Relaxed structures from a DFT study of In on Sn's site in free-standing monolayer SnO

They can include metastable forms and reference structures, such as a clean host or a free molecule. Learned potentials proposed many of the starting structures, and made any amorphous part.

A slab (InO50Sn49, charge +2, net moment 1 μB), relaxed in r2SCAN+rVV10:
100
Lattice="18.7767 0 0 0 18.7767 0 0 0 18" pbc="T T F"
Sn 2.25 16.768 7.58
Sn 16.59 16.937 7.565
Sn 9.613 9.287 7.697
Sn 5.331 9.442 7.755
Sn 2.082 1.839 7.87
Sn 16.882 1.817 7.861
Sn 12.961 1.947 7.933
Sn 9.379 5.739 7.893
Sn 5.435 5.756 7.938
Sn 13.454 9.3 7.929
Sn 5.702 13.005 7.873
Sn 9.492 12.966 7.903
Sn 13.139 13.125 7.88
Sn 1.784 13.22 7.884
Sn 16.837 13.29 7.899
Sn 5.935 16.791 7.925
Sn 12.811 16.976 7.909
Sn 5.716 1.916 7.951
Sn 9.265 2.031 7.989
Sn 17.011 5.487 8.029
Sn 1.809 5.631 8.004
Sn 13.329 5.561 7.952
Sn 1.596 9.48 8.025
Sn 9.347 16.876 8.02
Sn 16.965 9.406 8.07
O 0.05 16.796 8.15
O 7.463 9.348 8.516
O 14.969 1.786 8.932
O 11.331 5.709 8.948
O 11.522 9.247 8.928
O 3.748 13.117 8.921
O 14.731 17.021 8.892
O 2.113 18.499 8.941
O 0.188 1.68 8.997
O 7.347 5.899 9.017
O 13.311 11.225 9.037
O 9.403 14.83 9.036
O 12.964 15.04 9.012
O 1.983 15.137 9.011
O 16.748 15.317 8.973
O 4.084 16.753 8.991
O 16.86 18.631 9.002
O 5.819 18.746 9.023
O 9.282 0.093 9.064
O 12.877 0.119 9.133
O 1.975 3.657 9.057
O 5.562 3.882 9.052
O 13.411 7.401 9.141
O 16.996 7.409 9.112
O 1.699 7.542 9.128
O 9.412 7.593 9.109
O 5.427 7.724 9.097
O 3.468 9.523 9.09
O 9.515 10.973 9.051
O 5.572 11.155 9.119
O 1.646 11.471 9.144
O 16.918 11.456 9.082
O 7.634 12.814 9.066
O 11.299 12.958 9.118
O 14.992 13.302 9.079
O 18.669 13.503 9.146
O 5.848 14.788 9.062
O 3.862 1.784 9.152
O 11.069 2.069 9.18
O 17.007 3.488 9.182
O 13.145 3.74 9.203
O 9.259 4.025 9.158
O 15.2 5.44 9.227
O 3.651 5.731 9.228
O 7.472 2.046 9.277
O 0.035 5.456 9.298
O 15.207 9.383 9.333
O 11.085 16.913 9.322
O 18.669 9.476 9.447
O 7.611 16.789 9.359
In 0.099 18.441 9.516
Sn 18.75 15.446 9.86
Sn 7.431 7.763 9.964
Sn 7.557 10.94 9.993
Sn 11.424 7.496 10.212
Sn 11.417 11.078 10.218
Sn 3.885 14.952 10.181
Sn 14.879 15.191 10.171
Sn 3.941 18.618 10.204
Sn 14.863 18.765 10.172
Sn 0.105 3.523 10.314
Sn 15.064 3.577 10.322
Sn 3.766 3.747 10.311
Sn 11.212 3.915 10.305
Sn 7.411 3.967 10.312
Sn 3.578 7.646 10.323
Sn 3.628 11.348 10.254
Sn 15.072 11.377 10.315
Sn 7.618 14.802 10.321
Sn 11.217 14.911 10.307
Sn 7.532 0.041 10.367
Sn 11.089 0.119 10.361
Sn 15.181 7.399 10.39
Sn 18.737 7.454 10.435
Sn 18.663 11.486 10.401

A slab (InO50Sn49, charge +2, net moment 1 μB), relaxed in r2SCAN+rVV10:
100
Lattice="18.7767 0 0 0 18.7767 0 0 0 18" pbc="T T F"
Sn 16.566 16.774 7.571
Sn 2.209 16.928 7.57
Sn 1.875 1.824 7.878
Sn 16.745 1.803 7.875
Sn 13.088 1.909 7.924
Sn 5.768 1.983 7.933
Sn 9.299 9.228 7.88
Sn 5.37 9.269 7.938
Sn 13.372 9.438 7.914
Sn 13.065 13.029 7.896
Sn 5.656 13.101 7.883
Sn 16.986 13.237 7.893
Sn 1.955 13.277 7.9
Sn 12.838 16.791 7.899
Sn 5.945 16.997 7.897
Sn 9.497 2.051 7.962
Sn 1.733 5.513 8.025
Sn 5.449 5.584 7.99
Sn 16.947 5.63 8.025
Sn 9.439 5.781 8.02
Sn 13.375 5.763 7.983
Sn 17.111 9.509 8.042
Sn 9.269 12.962 7.957
Sn 9.394 16.898 7.995
Sn 1.788 9.412 8.051
O 0 16.787 8.148
O 11.336 9.338 8.862
O 15.034 13.169 8.934
O 14.709 16.764 8.937
O 4.063 17.014 8.928
O 9.47 0.121 9.034
O 18.633 1.653 9.038
O 3.775 1.821 8.968
O 7.447 5.709 9.007
O 11.45 5.842 9.05
O 7.312 9.216 8.969
O 5.495 11.18 9.043
O 9.319 14.863 9.027
O 5.821 15.036 8.974
O 16.824 15.161 9.02
O 2.063 15.291 8.974
O 16.707 18.475 8.958
O 1.947 18.617 9.004
O 12.952 18.739 9.001
O 5.869 0.158 9.117
O 14.943 1.743 9.115
O 7.681 2.096 9.141
O 16.833 3.617 9.054
O 13.254 3.847 9.065
O 1.748 7.431 9.111
O 17.038 7.57 9.122
O 9.27 10.997 9.119
O 1.862 11.45 9.084
O 11.113 12.888 9.075
O 3.814 13.267 9.077
O 0.122 13.501 9.145
O 12.924 14.827 9.083
O 11.307 2.048 9.226
O 1.742 3.532 9.169
O 5.607 3.765 9.233
O 9.513 4.023 9.2
O 3.558 5.474 9.215
O 5.377 7.409 9.188
O 13.394 7.663 9.172
O 15.266 9.561 9.171
O 13.193 11.238 9.196
O 17.109 11.5 9.163
O 7.467 12.95 9.175
O 18.709 5.486 9.316
O 15.167 5.684 9.304
O 9.389 7.535 9.29
O 3.564 9.375 9.294
O 11.131 16.809 9.314
O 7.657 16.953 9.311
O 0.077 9.498 9.421
In 18.715 18.413 9.553
Sn 0.054 15.441 9.855
Sn 3.907 -0.001 10.186
Sn 7.358 11.057 10.235
Sn 11.23 11.068 10.178
Sn 14.898 14.991 10.178
Sn 3.923 15.171 10.17
Sn 14.843 18.603 10.181
Sn 11.232 0.051 10.329
Sn 7.666 0.153 10.336
Sn 18.669 3.539 10.328
Sn 3.674 3.613 10.333
Sn 15.044 3.7 10.323
Sn 7.548 3.899 10.317
Sn 11.403 3.934 10.299
Sn 7.357 7.489 10.291
Sn 11.409 7.641 10.256
Sn 3.711 11.347 10.305
Sn 15.14 11.406 10.297
Sn 11.135 14.843 10.311
Sn 7.534 14.947 10.305
Sn 3.566 7.422 10.388
Sn 0.007 7.484 10.43
Sn 15.209 7.632 10.382
Sn 0.107 11.487 10.399

A slab (InO50Sn49, charge +1), relaxed in r2SCAN+rVV10:
100
Lattice="18.7767 0 0 0 18.7767 0 0 0 18" pbc="T T F"
Sn 16.552 1.869 7.587
Sn 2.21 1.989 7.579
Sn 12.843 1.812 7.912
Sn 5.941 1.972 7.905
Sn 1.818 5.534 7.905
Sn 16.836 5.515 7.914
Sn 5.731 5.744 7.915
Sn 13.106 5.705 7.914
Sn 9.474 5.829 7.943
Sn 9.428 9.494 7.915
Sn 9.342 13.021 7.926
Sn 13.015 16.796 7.935
Sn 5.702 16.865 7.916
Sn 2.008 16.977 7.871
Sn 16.881 16.95 7.884
Sn 9.395 1.9 8.002
Sn 1.709 9.28 8.048
Sn 5.455 9.336 7.96
Sn 13.36 9.477 7.963
Sn 5.432 13.041 7.955
Sn 1.832 13.157 8.015
Sn 13.308 13.165 7.976
Sn 17.028 13.242 8.026
Sn 9.311 16.719 7.957
O 18.762 1.992 8.149
Sn 17.001 9.361 8.053
O 4.053 1.982 8.93
O 5.824 0.024 9.017
O 16.811 0.17 9.002
O 2.045 0.288 8.96
O 14.72 1.788 8.955
O 16.72 3.504 8.984
O 1.955 3.594 9.021
O 12.976 3.766 8.999
O 9.452 3.907 9.046
O 3.739 5.584 8.967
O 7.423 9.435 8.971
O 11.432 9.534 9
O 7.331 12.986 9.021
O 11.347 13.068 8.99
O 15.002 16.959 8.99
O 0.106 17.122 9.034
O 9.337 18.663 9.034
O 5.835 3.91 9.087
O 14.982 5.536 9.087
O 7.631 5.848 9.103
O 1.691 7.286 9.15
O 16.948 7.337 9.095
O 13.271 7.592 9.101
O 1.757 11.227 9.117
O 17.033 11.332 9.12
O 5.523 14.966 9.063
O 1.921 15.174 9.052
O 11.131 16.694 9.144
O 3.817 17.041 9.083
O 12.926 18.638 9.104
O 18.679 5.279 9.152
O 11.304 5.819 9.177
O 5.568 7.518 9.214
O 9.477 7.742 9.167
O 3.531 9.235 9.204
O 5.39 11.153 9.159
O 9.379 11.256 9.235
O 13.387 11.335 9.182
O 15.211 13.271 9.219
O 9.297 14.779 9.17
O 13.186 15.004 9.206
O 17.014 15.226 9.152
O 7.494 16.739 9.195
O 11.141 1.842 9.309
O 7.648 1.953 9.304
O 15.219 9.387 9.276
O 3.611 13.127 9.28
O 0.061 13.287 9.305
O 18.731 9.29 9.412
In 0.041 0.364 9.548
Sn 18.729 3.337 9.856
Sn 14.862 0.01 10.192
Sn 3.93 0.154 10.173
Sn 14.858 3.637 10.185
Sn 3.886 3.762 10.181
Sn 7.638 3.934 10.315
Sn 11.233 3.861 10.311
Sn 3.663 7.373 10.311
Sn 15.076 7.441 10.317
Sn 7.54 7.66 10.291
Sn 11.366 7.697 10.289
Sn 7.394 11.203 10.268
Sn 11.368 11.295 10.274
Sn 7.409 14.841 10.287
Sn 11.226 14.859 10.304
Sn 3.739 15.088 10.302
Sn 15.083 15.139 10.323
Sn 0.089 15.229 10.315
Sn 11.128 18.635 10.327
Sn 7.566 18.713 10.315
Sn 18.703 7.302 10.392
Sn 3.597 11.181 10.37
Sn 0.009 11.295 10.421
Sn 15.191 11.332 10.379

A slab (InO50Sn49, charge +1), relaxed in r2SCAN+rVV10:
100
Lattice="18.7767 0 0 0 18.7767 0 0 0 18" pbc="T T F"
Sn 16.849 2.22 7.579
Sn 16.802 16.558 7.578
Sn 1.807 1.901 7.881
Sn 13.256 1.92 7.902
Sn 1.966 5.71 7.929
Sn 13.064 5.722 7.905
Sn 16.931 5.939 7.904
Sn 5.729 9.403 7.93
Sn 9.25 9.368 7.905
Sn 12.956 9.353 7.934
Sn 16.868 12.835 7.902
Sn 13.044 13.03 7.904
Sn 1.944 13.089 7.924
Sn 1.8 16.829 7.879
Sn 13.245 16.904 7.899
Sn 5.583 1.76 8.026
Sn 9.464 1.768 8.049
Sn 5.638 5.433 7.974
Sn 9.334 5.437 7.958
Sn 2.076 9.419 7.957
Sn 16.914 9.387 7.997
Sn 9.388 13.321 7.954
Sn 5.689 13.356 7.965
Sn 5.617 16.987 8.023
Sn 9.496 17.039 8.045
O 16.753 0.001 8.141
O 16.917 4.06 8.94
O 16.843 14.715 8.937
O 15.228 2.032 9.005
O 18.538 1.984 8.976
O 1.787 3.747 9.027
O 13.231 3.811 9.027
O 14.977 5.84 9.01
O 5.71 7.382 8.992
O 9.246 7.372 8.992
O 0.15 9.41 9.046
O 14.902 9.365 9.02
O 5.743 11.428 9
O 9.283 11.368 8.976
O 14.917 12.923 9.041
O 0.042 12.966 9.043
O 13.206 14.985 8.981
O 15.19 16.779 9.018
O 18.497 16.758 8.961
O 13.488 0.036 9.124
O 7.51 1.748 9.119
O 3.576 1.781 9.1
O 11.475 1.809 9.122
O 11.208 5.555 9.122
O 0.101 5.82 9.078
O 2.084 7.578 9.136
O 11.015 9.352 9.135
O 12.942 11.167 9.139
O 3.799 13.271 9.124
O 1.76 15.011 9.067
O 3.596 16.936 9.068
O 7.551 17.027 9.116
O 11.492 17.022 9.146
O 1.629 18.737 9.065
O 7.486 5.381 9.171
O 3.778 5.531 9.177
O 12.957 7.547 9.168
O 3.992 9.422 9.2
O 7.487 9.388 9.236
O 2.07 11.257 9.159
O 11.231 13.194 9.165
O 7.557 13.393 9.162
O 9.508 15.22 9.218
O 5.557 3.551 9.25
O 9.451 3.567 9.253
O 16.935 7.642 9.304
O 16.891 11.133 9.303
O 5.615 15.209 9.271
O 5.524 18.755 9.329
O 9.523 0.02 9.394
In 18.38 18.759 9.554
Sn 15.42 0.016 9.847
Sn 15.096 3.93 10.176
Sn 18.712 3.899 10.183
Sn 15.043 14.857 10.174
Sn 18.659 14.868 10.178
Sn 3.652 3.669 10.32
Sn 11.369 3.716 10.309
Sn 7.487 7.398 10.269
Sn 3.916 7.488 10.303
Sn 11.081 7.465 10.282
Sn 0.143 7.611 10.32
Sn 14.915 7.587 10.304
Sn 0.112 11.198 10.316
Sn 14.884 11.153 10.304
Sn 3.928 11.341 10.297
Sn 11.092 11.256 10.281
Sn 7.523 11.379 10.264
Sn 3.677 15.089 10.315
Sn 11.391 15.074 10.304
Sn 3.562 18.744 10.322
Sn 11.496 0.03 10.386
Sn 7.502 3.585 10.379
Sn 7.563 15.187 10.372
Sn 7.519 18.775 10.422

A slab (InO50Sn49, net moment 1 μB), relaxed in r2SCAN+rVV10:
100
Lattice="18.7767 0 0 0 18.7767 0 0 0 18" pbc="T T F"
Sn 1.789 1.788 7.819
Sn 5.598 1.842 7.843
Sn 16.839 1.881 7.81
Sn 13.238 1.978 7.842
Sn 5.522 5.524 7.842
Sn 1.851 5.608 7.843
Sn 9.349 5.592 7.842
Sn 13.225 5.735 7.84
Sn 16.991 5.742 7.84
Sn 9.271 9.27 7.834
Sn 13.101 9.346 7.842
Sn 5.601 9.358 7.842
Sn 13.015 13.016 7.84
Sn 9.357 13.108 7.843
Sn 16.852 13.093 7.842
Sn 1.972 13.232 7.842
Sn 5.743 13.229 7.84
Sn 16.745 16.746 7.803
Sn 1.874 16.828 7.809
Sn 13.101 16.862 7.842
Sn 5.737 16.984 7.839
Sn 9.478 1.965 7.85
Sn 1.969 9.485 7.85
Sn 16.993 9.482 7.853
Sn 9.487 17 7.853
O 13.197 0.045 8.929
O 7.543 1.912 8.936
O 16.925 3.819 8.927
O 11.296 5.673 8.934
O 1.921 7.555 8.938
O 15.057 9.425 8.931
O 5.685 11.305 8.937
O 0.033 13.187 8.926
O 9.435 15.067 8.932
O 18.663 16.738 8.874
O 3.811 16.911 8.924
O 16.744 18.669 8.869
O 9.522 0.136 9.04
O 3.657 1.783 8.971
O 18.666 1.817 9.003
O 11.403 2.01 9.017
O 1.789 3.663 8.963
O 13.271 3.898 9.013
O 7.407 5.526 8.968
O 15.144 5.782 9.005
O 5.532 7.414 8.964
O 17.035 7.645 9.03
O 11.152 9.274 8.96
O 0.134 9.524 9.032
O 9.283 11.156 8.954
O 2.008 11.404 9.026
O 14.9 13.019 8.959
O 3.899 13.269 9.004
O 13.024 14.908 8.952
O 5.784 15.142 9.012
O 7.644 17.035 9.023
O 1.814 18.658 8.996
O 5.663 0.036 9.093
O 15.063 1.938 9.099
O 5.532 3.653 9.064
O 9.424 3.788 9.1
O 3.658 5.54 9.07
O 0.046 5.674 9.094
O 9.279 7.4 9.061
O 13.171 7.553 9.105
O 7.408 9.284 9.066
O 3.798 9.435 9.098
O 13.027 11.146 9.071
O 16.935 11.305 9.11
O 11.153 13.033 9.078
O 7.566 13.179 9.104
O 16.768 14.895 9.063
O 1.929 15.051 9.102
O 14.901 16.776 9.069
O 11.314 16.947 9.109
In 18.648 18.646 9.991
Sn 7.593 0.094 10.197
Sn 11.372 0.097 10.197
Sn 3.648 3.649 10.193
Sn 7.473 3.718 10.191
Sn 18.74 3.722 10.169
Sn 11.356 3.851 10.19
Sn 15.111 3.863 10.186
Sn 7.399 7.399 10.19
Sn 3.726 7.483 10.191
Sn 11.22 7.473 10.19
Sn 0.099 7.6 10.197
Sn 15.104 7.607 10.192
Sn 11.142 11.141 10.191
Sn 7.485 11.227 10.19
Sn 14.975 11.222 10.191
Sn 0.089 11.368 10.197
Sn 3.857 11.361 10.19
Sn 14.891 14.892 10.187
Sn 11.23 14.985 10.192
Sn 18.734 14.989 10.164
Sn 3.859 15.103 10.186
Sn 7.613 15.109 10.193
Sn 3.714 18.729 10.169
Sn 14.999 18.743 10.164

A slab (InO50Sn49, charge -1), relaxed in r2SCAN+rVV10:
100
Lattice="18.7767 0 0 0 18.7767 0 0 0 18" pbc="T T F"
Sn 16.884 1.836 7.737
Sn 13.258 1.97 7.742
Sn 13.216 5.732 7.745
Sn 16.984 5.712 7.744
Sn 9.276 9.271 7.742
Sn 13.096 9.348 7.744
Sn 5.618 9.364 7.748
Sn 1.965 9.481 7.744
Sn 16.989 9.473 7.741
Sn 13.018 13.02 7.735
Sn 9.367 13.114 7.741
Sn 16.856 13.119 7.73
Sn 1.963 13.245 7.73
Sn 5.746 13.225 7.736
Sn 16.796 16.798 7.715
Sn 1.824 16.868 7.729
Sn 13.134 16.874 7.738
Sn 5.704 16.977 7.74
Sn 9.483 17.002 7.746
Sn 1.757 1.754 7.758
Sn 5.573 1.85 7.756
Sn 9.471 1.958 7.754
Sn 5.531 5.53 7.761
Sn 1.866 5.591 7.752
Sn 9.35 5.594 7.757
O 13.201 0.047 8.819
O 7.542 1.915 8.844
O 1.932 7.563 8.843
O 15.052 9.424 8.819
O 9.293 11.161 8.849
O 5.703 11.303 8.845
O 14.891 13.012 8.841
O 0.031 13.182 8.802
O 13.022 14.905 8.835
O 9.442 15.071 8.823
O 18.676 16.7 8.753
O 16.715 18.684 8.75
O 9.512 0.125 8.934
O 3.674 1.806 8.905
O 18.682 1.861 8.918
O 11.396 1.999 8.91
O 1.819 3.688 8.889
O 16.911 3.842 8.865
O 13.25 3.898 8.909
O 7.419 5.536 8.889
O 11.289 5.679 8.851
O 15.116 5.786 8.897
O 5.552 7.431 8.874
O 17.02 7.635 8.922
O 11.149 9.278 8.866
O 0.122 9.514 8.913
O 2 11.394 8.913
O 3.902 13.245 8.885
O 5.787 15.115 8.9
O 3.825 16.891 8.853
O 7.634 17.022 8.911
O 1.851 18.667 8.904
O 5.664 0.034 8.97
O 15.056 1.959 9.005
O 5.547 3.671 8.976
O 9.425 3.787 8.996
O 3.682 5.564 8.983
O 0.053 5.683 8.965
O 9.283 7.408 8.97
O 13.159 7.562 9.005
O 7.425 9.293 8.978
O 3.808 9.443 8.976
O 13.022 11.144 8.969
O 16.929 11.304 8.982
O 11.155 13.036 8.98
O 7.582 13.176 8.995
O 16.758 14.885 8.972
O 1.945 15.033 8.997
O 14.899 16.769 8.984
O 11.32 16.949 8.985
Sn 7.572 0.084 10.082
Sn 11.385 0.09 10.08
Sn 3.65 3.653 10.11
Sn 7.475 3.713 10.096
Sn 18.746 3.7 10.077
Sn 11.358 3.837 10.085
Sn 15.106 3.854 10.09
Sn 7.407 7.407 10.1
Sn 3.731 7.496 10.088
Sn 11.223 7.478 10.096
Sn 0.094 7.586 10.079
Sn 15.103 7.603 10.081
Sn 11.147 11.148 10.088
Sn 7.497 11.239 10.089
Sn 14.985 11.228 10.072
Sn 0.081 11.376 10.07
Sn 3.849 11.365 10.073
Sn 14.901 14.899 10.08
Sn 11.243 15 10.075
Sn 18.735 15.016 10.056
Sn 3.845 15.091 10.08
Sn 7.61 15.111 10.078
Sn 3.683 18.724 10.077
Sn 15.037 18.745 10.064
In 18.674 18.669 10.285

A slab (InO50Sn49, charge -2, net moment 1 μB), relaxed in r2SCAN+rVV10:
100
Lattice="18.7767 0 0 0 18.7767 0 0 0 18" pbc="T T F"
Sn 16.497 17.398 7.285
Sn 2.059 2.112 7.841
Sn 5.701 1.865 8.139
Sn 13.192 17.031 8.135
Sn 16.638 2.004 8.202
Sn 1.855 5.735 8.164
Sn 9.445 5.662 8.218
Sn 5.816 5.808 8.152
Sn 5.709 9.414 8.239
Sn 13.201 9.434 8.235
Sn 9.571 9.575 8.181
Sn 9.423 13.243 8.218
Sn 13.376 13.388 8.171
Sn 1.947 16.605 8.243
Sn 5.511 16.773 8.24
Sn 9.284 1.746 8.289
Sn 12.934 1.811 8.31
Sn 12.959 5.547 8.284
Sn 16.752 5.536 8.267
Sn 1.766 9.277 8.347
Sn 16.777 9.307 8.321
Sn 5.512 12.956 8.311
Sn 17.034 13.263 8.276
Sn 9.232 16.791 8.273
Sn 1.877 12.843 8.377
O 0.101 2.199 8.697
O 2.035 0.191 8.799
In 18.557 18.559 8.947
O 15.256 17.209 9.111
O 2.061 3.906 9.239
O 5.788 3.91 9.193
O 3.906 5.817 9.191
O 9.539 7.672 9.241
O 13.293 11.429 9.244
O 11.446 13.353 9.242
O 3.9 2.04 9.257
O 9.309 3.7 9.314
O 18.723 5.552 9.302
O 3.767 9.261 9.318
O 7.722 9.534 9.306
O 7.445 13.059 9.331
O 11.148 16.821 9.276
O 5.533 18.722 9.272
O 14.8 5.534 9.411
O 7.674 5.772 9.436
O 13.023 7.481 9.352
O 11.394 9.57 9.446
O 16.791 11.215 9.392
O 9.56 11.463 9.421
O 1.954 14.713 9.416
O 5.486 14.84 9.399
O 17.19 15.04 9.44
O 13.335 15.274 9.379
O 12.98 18.702 9.432
O 11.067 1.749 9.54
O 7.426 1.824 9.49
O 14.718 1.905 9.469
O 12.872 3.712 9.482
O 16.744 3.776 9.543
O 16.736 7.352 9.483
O 5.838 7.637 9.456
O 18.602 9.239 9.499
O 14.926 9.325 9.542
O 0.036 12.908 9.476
O 15.139 13.346 9.459
O 9.301 14.949 9.533
O 7.32 16.745 9.469
O 3.707 16.794 9.463
O 9.197 18.621 9.456
O 11.119 5.63 9.574
O 1.814 7.449 9.554
O 5.66 11.102 9.569
O 3.737 12.85 9.614
O 1.824 10.99 9.659
O 0.715 16.92 9.932
O 16.989 0.804 9.973
Sn 3.525 0.086 10.328
Sn 0.047 3.557 10.328
Sn 3.872 3.874 10.382
Sn 15.329 15.357 10.436
Sn 7.495 3.805 10.52
Sn 3.836 7.479 10.544
Sn 7.713 7.659 10.528
Sn 11.457 11.489 10.497
Sn 11.401 15.097 10.516
Sn 15.145 0.077 10.61
Sn 11.076 3.694 10.649
Sn 14.838 3.718 10.646
Sn 18.654 7.327 10.616
Sn 14.867 7.416 10.609
Sn 11.254 7.608 10.573
Sn 7.625 11.286 10.574
Sn 15.024 11.41 10.566
Sn 7.392 14.887 10.597
Sn 11.163 18.612 10.59
Sn 7.307 18.681 10.584
Sn 3.763 11.012 10.715
Sn 18.634 11.142 10.67
Sn 3.711 14.869 10.652
Sn 0.124 15.056 10.696

A slab (InO50Sn49, charge -2, net moment 1 μB), relaxed in r2SCAN+rVV10:
100
Lattice="18.7767 0 0 0 18.7767 0 0 0 18" pbc="T T F"
Sn 5.646 9.228 7.607
Sn 13.207 5.631 7.739
Sn 16.813 5.612 7.742
Sn 9.334 9.312 7.746
Sn 13.157 9.573 7.695
Sn 16.875 9.573 7.7
Sn 13.221 1.736 7.819
Sn 16.885 1.73 7.833
Sn 1.747 5.638 7.838
Sn 9.536 5.63 7.838
Sn 1.93 9.321 7.766
Sn 5.654 13.044 7.834
Sn 2.086 13.106 7.808
Sn 9.191 13.091 7.798
Sn 13.025 13.232 7.764
Sn 17.005 13.249 7.77
Sn 13.086 16.802 7.82
Sn 17.022 16.814 7.83
Sn 2 16.974 7.844
Sn 9.252 16.991 7.829
Sn 1.815 1.947 7.869
Sn 9.436 1.937 7.852
Sn 5.599 2.153 7.882
Sn 5.608 17.02 7.861
Sn 5.644 5.852 8.03
O 13.236 3.691 8.84
O 13.214 7.647 8.752
O 16.802 7.641 8.756
O 11.321 9.514 8.84
O 18.708 9.517 8.847
O 14.995 13.268 8.773
O 16.757 3.708 8.873
O 1.651 7.534 8.929
O 9.627 7.528 8.906
O 3.85 9.135 8.936
O 7.446 9.12 8.941
O 15.01 9.607 8.9
O 5.663 11.116 8.929
O 9.246 11.14 8.929
O 0.203 13.138 8.891
O 11.04 13.134 8.921
O 2.108 15.002 8.934
O 5.658 15.039 8.921
O 9.2 15.055 8.879
O 15.009 16.698 8.891
O 0.147 16.781 8.919
O 2.003 0.079 8.953
O 9.341 0.094 9.038
O 5.612 0.213 8.956
O 11.38 1.8 8.993
O 18.695 1.907 8.972
O 3.722 2.098 9.033
O 7.542 2.055 8.983
O 9.578 3.755 9.04
O 11.462 5.639 9.029
O 18.569 5.644 8.992
O 3.58 5.716 8.988
O 7.748 5.677 9.023
O 14.995 5.686 8.99
O 2.024 11.149 8.957
O 13.096 11.443 8.962
O 16.918 11.451 8.96
O 11.121 16.891 8.962
O 13.155 18.603 9.006
O 16.847 18.617 8.958
O 15.006 1.734 9.09
O 1.738 3.827 9.083
O 3.874 13.045 9.098
O 7.451 13.069 9.121
O 12.968 14.978 9.061
O 17.015 14.956 9.111
O 3.856 16.978 9.13
O 7.428 17.031 9.081
O 5.648 3.908 9.227
O 5.659 6.99 9.845
Sn 15.014 7.643 10.01
Sn 18.615 7.596 10.046
Sn 11.433 3.728 10.141
Sn 15.01 3.713 10.116
Sn 18.622 3.732 10.147
Sn 11.42 7.612 10.051
Sn 3.859 11.079 10.139
Sn 7.44 11.069 10.144
Sn 0.078 11.299 10.074
Sn 11.175 11.281 10.078
Sn 15.013 11.441 10.064
Sn 0.196 15.011 10.13
Sn 11.068 15.007 10.116
Sn 15.027 14.964 10.126
Sn 3.758 0.158 10.181
Sn 7.446 0.167 10.173
Sn 3.673 3.893 10.24
Sn 7.59 3.856 10.225
Sn 3.862 15.021 10.182
Sn 7.434 15.042 10.161
Sn 15.063 18.596 10.155
Sn 11.259 18.734 10.162
Sn 7.65 7.445 10.321
Sn 3.658 7.454 10.314
In 0.042 18.741 10.393

A slab (InO50Sn49, charge -2, net moment 1 μB), relaxed in HSE06:
100
Lattice="18.8887 0 0 0 18.8887 0 0 0 18" pbc="T T F"
Sn 5.666 9.256 7.586
Sn 13.287 5.685 7.741
Sn 16.878 5.655 7.741
Sn 9.377 9.366 7.737
Sn 13.222 9.662 7.695
Sn 16.97 9.657 7.698
Sn 13.297 1.739 7.816
Sn 16.961 1.73 7.842
Sn 9.507 1.96 7.842
Sn 1.721 5.669 7.831
Sn 9.61 5.67 7.832
Sn 1.929 9.372 7.757
Sn 5.674 13.118 7.839
Sn 2.118 13.194 7.81
Sn 9.204 13.169 7.796
Sn 13.085 13.315 7.763
Sn 17.108 13.336 7.769
Sn 13.149 16.88 7.814
Sn 17.122 16.907 7.834
Sn 2.009 17.093 7.848
Sn 9.286 17.102 7.821
Sn 1.788 1.967 7.874
Sn 5.621 2.181 7.869
Sn 5.633 17.151 7.859
Sn 5.664 5.875 8.01
O 13.288 7.732 8.742
O 16.884 7.72 8.739
O 15.075 13.355 8.747
O 13.32 3.718 8.81
O 11.372 9.599 8.822
O 18.813 9.595 8.833
O 2.006 0.096 8.948
O 5.637 0.258 8.949
O 7.601 2.09 8.943
O 16.814 3.73 8.85
O 1.617 7.57 8.895
O 9.7 7.576 8.879
O 3.858 9.164 8.912
O 7.475 9.15 8.917
O 15.093 9.707 8.881
O 2.048 11.211 8.936
O 5.682 11.165 8.902
O 9.26 11.2 8.912
O 0.23 13.226 8.874
O 11.056 13.213 8.901
O 2.143 15.106 8.92
O 5.682 15.15 8.894
O 9.212 15.153 8.858
O 15.083 16.77 8.873
O 0.15 16.867 8.905
O 11.158 16.983 8.942
O 9.397 0.109 9.016
O 11.464 1.805 8.987
O 18.77 1.929 8.976
O 3.715 2.137 8.998
O 9.664 3.785 9.022
O 3.579 5.743 8.952
O 7.801 5.706 8.991
O 11.55 5.688 9.025
O 15.069 5.748 8.993
O 18.632 5.681 8.98
O 13.152 11.539 8.969
O 17.026 11.548 8.957
O 13.222 18.685 8.984
O 16.919 18.709 8.952
O 15.073 1.727 9.093
O 1.706 3.862 9.081
O 3.904 13.125 9.106
O 7.462 13.146 9.124
O 17.12 15.037 9.109
O 13.012 15.054 9.053
O 3.883 17.113 9.124
O 7.454 17.167 9.068
O 5.675 3.923 9.215
O 5.682 6.999 9.826
Sn 11.483 7.677 10.025
Sn 15.093 7.721 9.986
Sn 18.704 7.65 10.015
Sn 0.088 11.378 10.048
Sn 15.096 11.533 10.043
Sn 7.491 0.198 10.141
Sn 15.079 3.732 10.094
Sn 11.514 3.757 10.115
Sn 18.695 3.767 10.126
Sn 3.878 11.131 10.11
Sn 7.458 11.117 10.114
Sn 11.211 11.361 10.053
Sn 15.113 15.044 10.101
Sn 0.209 15.099 10.105
Sn 7.455 15.144 10.135
Sn 11.1 15.094 10.086
Sn 15.129 18.684 10.131
Sn 11.319 18.838 10.132
Sn 3.772 0.188 10.155
Sn 3.675 3.921 10.205
Sn 7.633 3.882 10.187
Sn 3.892 15.133 10.16
Sn 3.684 7.48 10.279
Sn 7.67 7.473 10.286
In 0.026 18.858 10.414
